Relaxed structures: PbHfO3/SrHfO3 on Sr0.5Pb0.5HfO3(001)

Each layer is strained to the substrate's lattice, and an alloy is one ordered cell. In a superlattice, the layers' middles were held while the interfaces relaxed.

Bulk PbHfO3, strained in its (001) plane, started from a⁻a⁻c⁺ tilts (PbHfO3), relaxed in r2SCAN:
{"group": "Pnma", "cell": {"a": 5.797, "b": 8.236, "c": 5.797}, "sites": [["Hf", "4a", 0, 0, 0], ["O", "4c", 0.0065, 0.25, 0.0638], ["O", "8d", 0.2184, 0.0337, 0.7182], ["Pb", "4c", 0.0116, 0.75, 0.4948]]}

Bulk PbHfO3, strained in its (001) plane, started from a⁻a⁻c⁻ tilts (PbHfO3), relaxed in r2SCAN:
{"group": "C2/c", "cell": {"a": 10.077, "b": 5.797, "c": 5.797, "beta": 124.81}, "sites": [["Hf", "4d", 0.25, 0.25, 0.5], ["O", "4e", 0, 0.3002, 0.25], ["O", "8f", 0.2285, 0.0409, 0.1878], ["Pb", "4e", 0, 0.2581, 0.75]]}

A superlattice of the two layers (24 Hf, 72 O, 11 Pb and 13 Sr atoms), relaxed in r2SCAN:
120
Lattice="5.797 0 0 0 5.797 0 0 0 49.1387" pbc="T T T"
O 4.134 1.22 0.196
O 4.561 4.119 0.196
Pb 2.958 0.234 2.054
O 2.619 2.758 2.055
Pb 5.738 3.134 2.054
O 0.28 5.657 2.055
O 4.162 1.252 3.886
O 4.533 4.15 3.886
Hf 0.005 0.04 4.13
Hf 2.894 2.938 4.13
O 1.326 1.564 4.403
O 1.573 4.463 4.402
Pb 2.874 0.156 6.173
O 3.274 2.807 6.18
Pb 0.023 3.056 6.174
O 5.422 5.704 6.18
O 1.265 1.632 7.958
O 1.634 4.531 7.958
Hf 0 0 8.236
Hf 2.898 2.898 8.236
O 4.163 1.266 8.513
O 4.532 4.165 8.513
O 0.37 0.037 10.295
Pb 5.767 2.831 10.295
O 2.529 2.936 10.295
Pb 2.928 5.73 10.295
O 4.163 1.266 12.076
O 4.532 4.165 12.076
Hf 0 0 12.353
Hf 2.898 2.898 12.353
O 1.265 1.632 12.631
O 1.634 4.531 12.631
Pb 2.869 0.067 14.412
O 3.268 2.861 14.412
Pb 0.03 2.966 14.412
O 5.427 5.76 14.412
O 1.26 1.635 16.187
O 1.629 4.525 16.205
Hf 2.903 2.914 16.469
Hf 0.002 5.786 16.468
O 4.164 1.265 16.737
O 4.538 4.158 16.742
O 0.346 0.121 18.531
Pb 2.95 0.066 18.547
O 2.525 2.811 18.527
Pb 5.793 2.755 18.514
O 4.156 1.255 20.335
O 4.525 4.172 20.33
Hf 2.903 2.928 20.587
Hf 0.01 5.761 20.594
O 1.293 1.605 20.896
O 1.645 4.537 20.866
Sr 2.88 0.139 22.637
O 5.419 0.089 22.639
Pb 0.047 2.795 22.64
O 3.252 2.797 22.635
O 1.282 1.631 24.42
O 1.673 4.57 24.431
Hf 2.912 2.905 24.694
Hf 0.005 5.761 24.69
O 4.188 1.29 24.992
O 4.512 4.197 25.014
O 0.404 0.097 26.724
Sr 5.769 2.734 26.726
O 2.494 2.973 26.726
Sr 2.928 5.661 26.722
O 4.172 1.27 28.469
O 4.529 4.166 28.461
Hf 2.901 2.899 28.762
Hf 0 5.794 28.763
O 1.274 1.626 29.062
O 1.63 4.527 29.059
Sr 2.867 0.146 30.799
O 3.306 2.814 30.8
Sr 0.032 3.042 30.799
O 5.391 5.71 30.8
O 1.273 1.626 32.536
O 1.626 4.525 32.536
Hf 0 0 32.837
Hf 2.898 2.898 32.837
O 4.171 1.272 33.137
O 4.524 4.171 33.137
O 0.408 0.086 34.874
Sr 5.765 2.754 34.874
O 2.491 2.984 34.874
Sr 2.93 5.652 34.874
O 4.171 1.272 36.612
O 4.524 4.171 36.612
Hf 0 0 36.912
Hf 2.898 2.898 36.912
O 1.273 1.626 37.213
O 1.626 4.525 37.213
Sr 2.867 0.145 38.95
O 3.306 2.813 38.95
Sr 0.032 3.043 38.95
O 5.389 5.711 38.95
O 1.273 1.627 40.685
O 1.626 4.525 40.685
Hf 0 0.001 40.984
Hf 2.899 2.899 40.984
O 4.171 1.273 41.286
O 4.524 4.171 41.286
O 0.408 0.086 43.02
Sr 5.766 2.754 43.022
O 2.491 2.985 43.02
Sr 2.93 5.653 43.022
O 4.168 1.27 44.761
O 4.528 4.168 44.761
Hf 0.003 0.003 45.054
Hf 2.896 2.901 45.054
O 1.269 1.632 45.35
O 1.63 4.531 45.351
Sr 2.875 0.159 47.091
O 3.297 2.809 47.092
Sr 0.023 3.057 47.091
O 5.399 5.708 47.091
O 1.307 1.581 48.799
O 1.591 4.479 48.8
Hf 0.012 0.042 49.114
Hf 2.887 2.94 49.114
